Relaxed structures from a DFT study of an adatom of O on free-standing monolayer MoSi2N4

They can include metastable forms and reference structures, such as a clean host or a free molecule. Learned potentials proposed many of the starting structures, and made any amorphous part.

A slab (Mo36N144OSi72, charge +1, net moment 1 μB), relaxed in HSE06:
253
Lattice="17.2989 0 0 -8.6494 14.9813 0 0 0 23" pbc="T T F"
N 15.857 0.84 6.944
N 5.76 13.313 6.945
N 8.656 13.313 6.945
N 1.44 0.831 6.969
N 4.323 0.833 6.97
N 7.208 0.833 6.968
N 10.092 0.833 6.971
N 12.976 0.831 6.97
N 0 3.331 6.967
N 2.883 3.328 6.97
N 5.766 3.329 6.967
N 8.649 3.329 6.967
N 11.533 3.328 6.97
N 14.415 3.331 6.967
N -1.442 5.828 6.963
N 1.442 5.826 6.966
N 4.325 5.825 6.967
N 7.208 5.826 6.966
N 10.09 5.825 6.967
N 12.974 5.826 6.966
N -2.883 8.323 6.962
N 0 8.323 6.962
N 2.884 8.323 6.966
N 5.767 8.324 6.969
N 8.649 8.324 6.969
N 11.532 8.323 6.966
N -4.324 10.82 6.963
N -1.442 10.82 6.963
N 1.441 10.82 6.964
N 4.323 10.819 6.967
N 7.208 10.822 6.968
N 10.092 10.819 6.967
N -5.765 13.317 6.968
N -2.883 13.318 6.968
N 0 13.318 6.968
N 2.882 13.317 6.968
Si 7.208 14.149 7.408
Si -0.002 1.666 7.452
Si 2.882 1.664 7.459
Si 5.766 1.665 7.458
Si 8.649 1.665 7.458
Si 11.534 1.664 7.459
Si 14.418 1.666 7.452
Si -1.442 4.165 7.453
Si 1.442 4.162 7.456
Si 4.325 4.161 7.457
Si 7.208 4.161 7.457
Si 10.09 4.161 7.457
Si 12.973 4.162 7.456
Si -2.883 6.66 7.453
Si 0 6.66 7.453
Si 2.884 6.658 7.456
Si 5.767 6.658 7.457
Si 8.649 6.658 7.457
Si 11.532 6.658 7.456
Si -4.324 9.155 7.454
Si -1.442 9.156 7.453
Si 1.441 9.155 7.454
Si 4.324 9.154 7.456
Si 7.208 9.156 7.458
Si 10.091 9.154 7.456
Si -5.764 11.651 7.454
Si -2.882 11.652 7.454
Si -0.001 11.652 7.454
Si 2.881 11.651 7.454
Si 5.764 11.653 7.452
Si 8.651 11.653 7.452
Si -7.208 14.147 7.453
Si -4.324 14.149 7.458
Si 1.441 14.149 7.458
Si 4.325 14.147 7.453
Si -1.442 14.15 7.457
N 7.208 14.149 9.138
N -0.004 1.672 9.195
N 2.877 1.661 9.199
N 5.765 1.664 9.196
N 8.651 1.664 9.196
N 11.538 1.661 9.199
N 14.42 1.672 9.195
N -1.442 4.17 9.192
N 1.441 4.163 9.196
N 4.324 4.16 9.195
N 7.208 4.161 9.195
N 10.091 4.16 9.195
N 12.974 4.163 9.196
N -2.883 6.662 9.191
N 0 6.662 9.191
N 2.883 6.658 9.193
N 5.767 6.659 9.194
N 8.649 6.659 9.194
N 11.532 6.658 9.193
N -4.322 9.154 9.191
N -1.442 9.156 9.191
N 1.439 9.154 9.191
N 4.323 9.155 9.196
N 7.208 9.161 9.197
N 10.092 9.155 9.196
N -5.76 11.649 9.193
N 2.877 11.649 9.193
N -2.881 11.651 9.192
N -0.002 11.651 9.192
N 5.758 11.652 9.194
N 8.658 11.652 9.194
N -7.204 14.142 9.196
N -4.325 14.148 9.198
N -1.442 14.149 9.195
N 1.442 14.148 9.198
N 4.321 14.141 9.196
Mo 5.768 0 10.424
Mo 8.648 0 10.424
Mo -1.442 2.511 10.419
Mo 1.435 2.502 10.423
Mo 4.32 2.494 10.425
Mo 7.208 2.496 10.425
Mo 10.095 2.494 10.425
Mo 12.981 2.502 10.423
Mo -2.883 5 10.42
Mo 0 5 10.42
Mo 2.884 4.996 10.422
Mo 5.766 4.994 10.424
Mo 8.649 4.994 10.424
Mo 11.531 4.996 10.422
Mo -4.323 7.492 10.421
Mo -1.442 7.493 10.421
Mo 1.44 7.492 10.421
Mo 4.324 7.489 10.422
Mo 7.208 7.495 10.423
Mo 10.092 7.489 10.422
Mo -5.762 9.985 10.421
Mo -2.881 9.987 10.421
Mo -0.002 9.987 10.421
Mo 2.878 9.985 10.421
Mo 5.759 9.991 10.422
Mo 8.657 9.991 10.422
Mo -7.197 12.478 10.421
Mo -4.32 12.482 10.421
Mo -1.442 12.483 10.422
Mo 1.437 12.482 10.421
Mo 4.314 12.478 10.421
Mo 7.208 12.507 10.41
Mo -5.767 14.973 10.425
Mo 2.884 14.973 10.425
Mo 5.786 14.97 10.411
Mo 8.63 14.97 10.411
N 7.208 14.149 11.503
N -0.015 1.666 11.644
N 14.43 1.666 11.644
N -1.442 4.171 11.646
N 1.441 4.165 11.646
N 12.975 4.165 11.646
N 4.322 9.155 11.646
N 7.208 9.164 11.649
N 10.093 9.155 11.646
N -5.76 11.648 11.647
N 2.876 11.648 11.647
N 5.76 11.664 11.644
N 8.655 11.664 11.644
N -7.219 14.135 11.649
N -4.324 14.146 11.648
N 1.44 14.146 11.648
N 4.335 14.135 11.649
N 2.875 1.66 11.651
N 5.765 1.664 11.653
N 8.651 1.664 11.653
N 11.541 1.66 11.651
N 4.323 4.161 11.652
N 7.208 4.161 11.653
N 10.092 4.161 11.652
N -2.883 6.662 11.651
N 0 6.662 11.651
N 2.883 6.659 11.651
N 5.766 6.66 11.652
N 8.649 6.66 11.652
N 11.532 6.659 11.651
N -4.323 9.155 11.651
N -1.442 9.156 11.651
N 1.439 9.154 11.651
N -2.881 11.65 11.651
N -0.002 11.65 11.651
N -1.442 14.149 11.652
Si -0.007 1.651 13.385
Si 2.878 1.661 13.392
Si 5.765 1.664 13.392
Si 8.651 1.664 13.392
Si 11.538 1.661 13.392
Si 14.422 1.651 13.385
Si -1.442 4.16 13.387
Si 1.44 4.16 13.387
Si 4.324 4.16 13.391
Si 7.208 4.161 13.392
Si 10.092 4.16 13.391
Si 12.976 4.16 13.387
Si -2.883 6.659 13.389
Si 0 6.659 13.389
Si 2.884 6.659 13.389
Si 5.767 6.659 13.39
Si 8.649 6.659 13.39
Si 11.532 6.659 13.389
Si -4.326 9.157 13.389
Si -1.442 9.156 13.39
Si 1.443 9.157 13.389
Si 4.327 9.16 13.386
Si 7.208 9.16 13.389
Si 10.088 9.16 13.386
Si -5.771 11.654 13.388
Si -2.885 11.653 13.39
Si 0.001 11.653 13.39
Si 2.888 11.654 13.388
Si 5.781 11.673 13.385
Si 8.635 11.673 13.385
Si -7.238 14.146 13.393
Si -4.332 14.148 13.388
Si -1.442 14.149 13.391
Si 1.448 14.148 13.388
Si 4.355 14.146 13.394
N 1.434 0.829 13.876
N 4.321 0.831 13.877
N 7.208 0.832 13.88
N 10.095 0.831 13.877
N 12.982 0.829 13.876
N 15.857 0.847 13.92
N 0 3.324 13.863
N 2.881 3.327 13.876
N 5.765 3.329 13.88
N 8.65 3.329 13.88
N 11.535 3.327 13.876
N 14.416 3.324 13.863
N -1.442 5.825 13.877
N 1.442 5.825 13.876
N 4.325 5.826 13.879
N 7.208 5.827 13.88
N 10.091 5.826 13.879
N 12.974 5.825 13.876
N -2.884 8.324 13.878
N 0.001 8.324 13.878
N 2.886 8.326 13.876
N 5.767 8.326 13.875
N 8.648 8.326 13.875
N 11.529 8.326 13.875
N -4.328 10.822 13.877
N -1.442 10.821 13.879
N 1.445 10.822 13.877
N 4.334 10.826 13.863
N 7.208 10.825 13.876
N 10.082 10.826 13.863
N -5.778 13.32 13.865
N -2.887 13.318 13.877
N 0.003 13.318 13.877
N 2.894 13.32 13.866
N 5.769 13.309 13.94
N 8.646 13.309 13.94
Si 7.208 14.165 14.44
O 7.208 14.439 16.056

A slab (Mo36N144OSi72), relaxed in HSE06:
253
Lattice="17.2989 0 0 -8.6494 14.9813 0 0 0 23" pbc="T T F"
N 1.439 0.831 6.884
N 4.323 0.833 6.883
N 7.208 0.833 6.879
N 10.093 0.833 6.883
N 12.976 0.831 6.884
N 15.857 0.84 6.859
N 0 3.331 6.881
N 2.882 3.328 6.883
N 5.766 3.329 6.878
N 8.65 3.329 6.878
N 11.533 3.328 6.883
N 14.416 3.331 6.882
N -1.442 5.827 6.877
N 1.442 5.826 6.88
N 4.325 5.826 6.879
N 7.208 5.826 6.878
N 10.09 5.826 6.879
N 12.974 5.826 6.88
N -2.883 8.323 6.876
N 0 8.323 6.876
N 2.884 8.323 6.88
N 5.767 8.325 6.883
N 8.648 8.325 6.883
N 11.532 8.323 6.88
N -4.324 10.819 6.877
N -1.442 10.82 6.876
N 1.441 10.819 6.877
N 4.324 10.819 6.882
N 7.208 10.823 6.884
N 10.092 10.819 6.882
N -5.765 13.316 6.881
N -2.883 13.317 6.88
N 0 13.317 6.88
N 2.882 13.316 6.882
N 5.76 13.313 6.859
N 8.656 13.313 6.859
Si 7.208 14.149 7.331
Si -0.002 1.666 7.376
Si 2.881 1.664 7.381
Si 5.766 1.665 7.377
Si 8.65 1.665 7.377
Si 11.534 1.664 7.381
Si 14.418 1.666 7.376
Si -1.442 4.164 7.376
Si 1.442 4.162 7.378
Si 4.325 4.161 7.377
Si 7.208 4.162 7.376
Si 10.091 4.161 7.377
Si 12.974 4.162 7.378
Si -2.883 6.659 7.375
Si 0 6.659 7.375
Si 2.884 6.658 7.376
Si 5.767 6.658 7.377
Si 8.649 6.658 7.377
Si 11.532 6.658 7.376
Si -4.324 9.155 7.375
Si -1.442 9.155 7.374
Si 1.441 9.155 7.375
Si 4.324 9.155 7.378
Si 7.208 9.157 7.381
Si 10.091 9.155 7.378
Si -5.764 11.651 7.376
Si -2.882 11.652 7.375
Si -0.001 11.652 7.375
Si 2.881 11.651 7.377
Si 5.764 11.654 7.376
Si 8.651 11.654 7.376
Si -7.208 14.147 7.376
Si -4.324 14.149 7.378
Si -1.442 14.15 7.376
Si 1.441 14.149 7.378
Si 4.325 14.147 7.376
N -0.005 1.673 9.114
N 2.876 1.661 9.116
N 5.765 1.665 9.111
N 8.651 1.665 9.111
N 11.54 1.661 9.116
N 14.42 1.673 9.114
N -1.442 4.169 9.111
N 1.44 4.163 9.114
N 4.324 4.16 9.111
N 7.208 4.162 9.11
N 10.092 4.16 9.111
N 12.975 4.163 9.114
N -2.883 6.662 9.108
N 0 6.662 9.108
N 2.883 6.659 9.11
N 5.767 6.66 9.111
N 8.649 6.66 9.111
N 11.533 6.659 9.11
N -4.322 9.154 9.108
N -1.442 9.155 9.108
N 1.439 9.154 9.108
N 4.323 9.156 9.114
N 7.208 9.164 9.116
N 10.093 9.156 9.113
N -5.76 11.648 9.111
N 2.876 11.648 9.111
N -2.88 11.65 9.108
N -0.003 11.65 9.108
N 5.757 11.653 9.115
N 8.659 11.652 9.114
N -7.203 14.141 9.114
N -4.324 14.147 9.114
N -1.442 14.149 9.11
N 1.441 14.147 9.114
N 4.32 14.141 9.115
N 7.208 14.149 9.055
Mo 5.768 0 10.339
Mo 8.648 0 10.339
Mo -1.442 2.51 10.343
Mo 1.433 2.502 10.343
Mo 4.32 2.494 10.341
Mo 7.208 2.497 10.34
Mo 10.096 2.494 10.341
Mo 12.983 2.502 10.343
Mo -2.883 5 10.339
Mo 0 5 10.339
Mo 2.884 4.995 10.339
Mo 5.766 4.994 10.34
Mo 8.65 4.994 10.34
Mo 11.532 4.995 10.339
Mo -4.323 7.492 10.339
Mo -1.442 7.493 10.339
Mo 1.44 7.492 10.34
Mo 4.324 7.49 10.339
Mo 7.208 7.496 10.341
Mo 10.092 7.489 10.339
Mo -5.761 9.985 10.339
Mo -2.881 9.986 10.339
Mo -0.002 9.986 10.339
Mo 2.878 9.985 10.339
Mo 5.758 9.993 10.343
Mo 8.658 9.993 10.343
Mo -7.197 12.478 10.343
Mo -4.32 12.481 10.339
Mo -1.442 12.483 10.34
Mo 1.436 12.481 10.339
Mo 4.313 12.478 10.343
Mo 7.208 12.504 10.334
Mo -5.767 14.972 10.343
Mo 2.883 14.972 10.343
Mo 5.783 14.972 10.334
Mo 8.632 14.972 10.334
N 7.208 14.15 11.406
N -0.012 1.669 11.566
N 2.876 1.661 11.568
N 5.765 1.664 11.569
N 8.65 1.664 11.569
N 11.54 1.661 11.568
N 14.427 1.669 11.566
N -1.442 4.172 11.566
N 1.441 4.166 11.564
N 4.324 4.161 11.569
N 7.208 4.162 11.57
N 10.092 4.161 11.569
N 12.974 4.166 11.564
N -2.883 6.662 11.57
N 0 6.662 11.57
N 2.883 6.658 11.569
N 5.766 6.66 11.569
N 8.649 6.66 11.569
N 11.532 6.658 11.569
N -4.322 9.154 11.57
N -1.442 9.155 11.57
N 1.439 9.154 11.57
N 4.321 9.153 11.564
N 7.208 9.163 11.568
N 10.095 9.153 11.564
N -5.758 11.647 11.566
N 2.874 11.647 11.566
N -2.881 11.65 11.57
N -0.003 11.65 11.57
N 5.757 11.661 11.566
N 8.659 11.661 11.566
N -7.211 14.137 11.566
N -4.321 14.147 11.564
N -1.442 14.149 11.569
N 1.438 14.147 11.564
N 4.327 14.137 11.566
Si -0.033 1.624 13.326
Si 14.449 1.624 13.326
Si 2.87 1.657 13.31
Si 5.763 1.663 13.307
Si 8.653 1.663 13.307
Si 11.546 1.657 13.31
Si -1.442 4.15 13.31
Si 1.435 4.152 13.306
Si 4.322 4.159 13.307
Si 7.208 4.162 13.307
Si 10.094 4.159 13.307
Si 12.981 4.152 13.306
Si -2.883 6.655 13.308
Si -0.001 6.655 13.308
Si 2.883 6.658 13.307
Si 5.767 6.662 13.307
Si 8.649 6.662 13.307
Si 11.533 6.658 13.307
Si -4.327 9.157 13.308
Si -1.442 9.155 13.308
Si 1.444 9.157 13.308
Si 4.329 9.166 13.306
Si 7.208 9.171 13.31
Si 10.086 9.166 13.305
Si -5.776 11.658 13.31
Si -2.886 11.653 13.308
Si 0.003 11.653 13.308
Si 2.893 11.658 13.31
Si 5.785 11.701 13.326
Si 8.63 11.701 13.326
Si -7.26 14.141 13.326
Si -4.336 14.148 13.306
Si -1.442 14.149 13.307
Si 1.453 14.148 13.306
Si 4.377 14.141 13.326
N 1.435 0.829 13.793
N 4.321 0.832 13.794
N 7.208 0.833 13.797
N 10.095 0.832 13.794
N 12.98 0.829 13.793
N 0 3.319 13.781
N 2.881 3.326 13.794
N 5.766 3.329 13.798
N 8.65 3.329 13.798
N 11.534 3.326 13.794
N 14.416 3.319 13.781
N -1.442 5.822 13.797
N 1.442 5.822 13.795
N 4.325 5.826 13.797
N 7.208 5.827 13.798
N 10.09 5.826 13.797
N 12.974 5.822 13.795
N -2.884 8.323 13.799
N 0.001 8.323 13.799
N 2.887 8.325 13.795
N 5.768 8.326 13.794
N 8.648 8.326 13.794
N 11.529 8.325 13.795
N -4.328 10.822 13.797
N -1.442 10.821 13.799
N 1.445 10.822 13.797
N 4.334 10.825 13.781
N 7.208 10.827 13.793
N 10.082 10.825 13.781
N -5.776 13.322 13.781
N -2.886 13.319 13.795
N 0.003 13.319 13.795
N 2.892 13.322 13.781
N 15.857 0.825 13.85
N 5.773 13.321 13.851
N 8.643 13.321 13.851
Si 7.208 14.149 14.622
O 7.208 14.152 16.141

A slab (Mo36N144OSi72, net moment 2 μB), relaxed in HSE06:
253
Lattice="17.2989 0 0 -8.6494 14.9813 0 0 0 23" pbc="T T F"
N 15.858 0.839 6.945
N 5.761 13.314 6.945
N 8.656 13.314 6.945
N 1.441 0.832 6.966
N 4.325 0.833 6.967
N 7.209 0.833 6.967
N 10.093 0.833 6.968
N 12.976 0.832 6.967
N 0.001 3.332 6.964
N 2.884 3.329 6.967
N 5.767 3.33 6.966
N 8.65 3.33 6.967
N 11.533 3.329 6.969
N 14.416 3.331 6.965
N -1.441 5.828 6.964
N 1.443 5.827 6.966
N 4.326 5.826 6.967
N 7.209 5.827 6.967
N 10.091 5.826 6.968
N 12.974 5.826 6.967
N -2.883 8.323 6.964
N 0 8.323 6.963
N 2.884 8.323 6.966
N 5.768 8.324 6.968
N 8.65 8.324 6.969
N 11.533 8.323 6.967
N -4.323 10.819 6.964
N -1.441 10.82 6.963
N 1.441 10.82 6.963
N 4.324 10.819 6.964
N 7.209 10.821 6.967
N 10.093 10.819 6.965
N -5.764 13.316 6.964
N -2.882 13.318 6.966
N 0.001 13.318 6.966
N 2.882 13.316 6.964
Si 7.208 14.149 7.422
Si -0.001 1.666 7.459
Si 2.883 1.664 7.464
Si 5.767 1.665 7.464
Si 8.651 1.665 7.464
Si 11.535 1.664 7.466
Si 14.418 1.666 7.46
Si -1.441 4.164 7.461
Si 1.442 4.162 7.462
Si 4.326 4.162 7.464
Si 7.209 4.162 7.464
Si 10.092 4.162 7.465
Si 12.975 4.162 7.464
Si -2.883 6.659 7.462
Si 0.001 6.659 7.461
Si 2.884 6.659 7.463
Si 5.768 6.659 7.464
Si 8.65 6.659 7.465
Si 11.533 6.659 7.464
Si -4.324 9.155 7.462
Si -1.441 9.156 7.461
Si 1.442 9.155 7.461
Si 4.325 9.156 7.463
Si 7.209 9.158 7.466
Si 10.092 9.156 7.464
Si -5.764 11.652 7.461
Si -2.882 11.652 7.461
Si 0 11.652 7.461
Si 2.882 11.652 7.46
Si 5.765 11.654 7.46
Si 8.652 11.654 7.46
Si -7.207 14.147 7.459
Si -4.324 14.149 7.462
Si -1.441 14.15 7.463
Si 1.442 14.149 7.463
Si 4.325 14.147 7.46
N 7.208 14.149 9.147
N -0.004 1.672 9.195
N 2.88 1.663 9.199
N 5.766 1.666 9.198
N 8.652 1.666 9.198
N 11.538 1.663 9.201
N 14.421 1.671 9.197
N -1.441 4.167 9.195
N 1.442 4.162 9.197
N 4.326 4.161 9.198
N 7.209 4.162 9.198
N 10.092 4.161 9.199
N 12.976 4.161 9.2
N -2.883 6.66 9.196
N 0.001 6.66 9.195
N 2.884 6.659 9.197
N 5.768 6.66 9.198
N 8.65 6.66 9.199
N 11.533 6.659 9.198
N -4.323 9.155 9.196
N -1.441 9.156 9.195
N 1.44 9.155 9.195
N 4.325 9.156 9.198
N 7.209 9.161 9.201
N 10.092 9.157 9.2
N 2.879 11.65 9.195
N -5.762 11.65 9.195
N -2.881 11.652 9.195
N -0.001 11.652 9.195
N 5.759 11.653 9.196
N 8.658 11.654 9.197
N -7.204 14.142 9.195
N -4.324 14.149 9.197
N -1.441 14.15 9.197
N 1.442 14.149 9.198
N 4.322 14.142 9.196
Mo 5.767 0.001 10.427
Mo 8.65 0 10.428
Mo -1.44 2.504 10.426
Mo 1.437 2.499 10.427
Mo 4.323 2.496 10.428
Mo 7.209 2.497 10.429
Mo 10.095 2.496 10.43
Mo 12.981 2.498 10.431
Mo -2.882 4.997 10.427
Mo 0.001 4.997 10.426
Mo 2.884 4.994 10.427
Mo 5.767 4.994 10.429
Mo 8.651 4.994 10.43
Mo 11.534 4.994 10.429
Mo -4.323 7.491 10.428
Mo -1.441 7.492 10.427
Mo 1.442 7.491 10.427
Mo 4.325 7.491 10.428
Mo 7.209 7.495 10.43
Mo 10.092 7.491 10.429
Mo -5.763 9.987 10.427
Mo -2.882 9.987 10.427
Mo -0.001 9.987 10.427
Mo 2.881 9.986 10.426
Mo 5.763 9.992 10.429
Mo 8.654 9.994 10.431
Mo -7.201 12.482 10.426
Mo -4.322 12.483 10.426
Mo -1.441 12.484 10.427
Mo 1.439 12.483 10.426
Mo 4.318 12.481 10.425
Mo 7.209 12.506 10.416
Mo -5.767 14.977 10.427
Mo 2.885 14.976 10.429
Mo 5.785 14.971 10.416
Mo 8.632 14.971 10.414
N 7.209 14.15 11.531
N -0.012 1.661 11.654
N 2.878 1.662 11.657
N 5.766 1.665 11.658
N 8.651 1.664 11.659
N 11.54 1.661 11.659
N 14.433 1.66 11.66
N -1.441 4.167 11.655
N 1.442 4.163 11.655
N 4.324 4.161 11.658
N 7.209 4.162 11.66
N 10.093 4.161 11.66
N 12.976 4.163 11.657
N -2.882 6.66 11.658
N 0 6.66 11.658
N 2.884 6.658 11.658
N 5.767 6.66 11.659
N 8.65 6.66 11.66
N 11.534 6.659 11.659
N -4.323 9.155 11.658
N -1.441 9.156 11.658
N 1.441 9.155 11.658
N 4.323 9.155 11.655
N 7.208 9.163 11.659
N 10.093 9.157 11.657
N 2.879 11.65 11.655
N -5.761 11.65 11.655
N -2.882 11.652 11.658
N -0.001 11.652 11.658
N 5.761 11.666 11.655
N 8.654 11.67 11.66
N -7.217 14.14 11.654
N -4.323 14.149 11.655
N -1.441 14.149 11.658
N 1.44 14.148 11.655
N 4.335 14.138 11.655
Si -0.01 1.643 13.389
Si 14.434 1.641 13.398
Si 2.88 1.663 13.393
Si 5.766 1.665 13.394
Si 8.652 1.664 13.394
Si 11.539 1.662 13.396
Si -1.44 4.156 13.392
Si 1.439 4.157 13.39
Si 4.324 4.161 13.394
Si 7.209 4.162 13.395
Si 10.094 4.161 13.395
Si 12.98 4.156 13.392
Si -2.882 6.657 13.394
Si 0 6.657 13.393
Si 2.883 6.658 13.393
Si 5.767 6.661 13.394
Si 8.65 6.661 13.395
Si 11.534 6.659 13.394
Si -4.326 9.157 13.394
Si -1.442 9.155 13.393
Si 1.442 9.156 13.393
Si 4.326 9.158 13.391
Si 7.209 9.162 13.396
Si 10.089 9.163 13.392
Si -5.771 11.656 13.392
Si -2.885 11.653 13.393
Si 0.001 11.653 13.393
Si 2.886 11.654 13.391
Si 5.776 11.664 13.389
Si 8.638 11.68 13.398
Si -4.33 14.149 13.39
Si -1.442 14.149 13.393
Si 1.445 14.149 13.391
Si -7.232 14.151 13.389
Si 4.339 14.151 13.389
N 1.438 0.831 13.888
N 4.323 0.832 13.887
N 7.209 0.833 13.889
N 10.094 0.832 13.888
N 12.981 0.828 13.889
N 0 3.32 13.876
N 2.882 3.328 13.887
N 5.767 3.329 13.89
N 8.651 3.329 13.89
N 11.536 3.327 13.889
N 14.419 3.32 13.879
N -1.441 5.823 13.888
N 1.442 5.823 13.887
N 4.325 5.826 13.889
N 7.209 5.827 13.89
N 10.092 5.827 13.89
N 12.975 5.823 13.888
N -2.884 8.323 13.889
N 0 8.322 13.889
N 2.884 8.323 13.887
N 5.768 8.326 13.888
N 8.649 8.327 13.889
N 11.531 8.325 13.888
N -4.327 10.822 13.888
N -1.442 10.82 13.889
N 1.443 10.821 13.888
N 4.329 10.822 13.878
N 7.208 10.828 13.889
N 10.084 10.827 13.879
N -5.774 13.322 13.876
N -2.886 13.318 13.887
N 0.001 13.318 13.887
N 2.887 13.319 13.878
N 5.751 13.307 13.935
N 15.867 0.838 13.955
N 8.659 13.322 13.955
Si 7.195 14.142 14.435
O 6.959 14.007 16.055
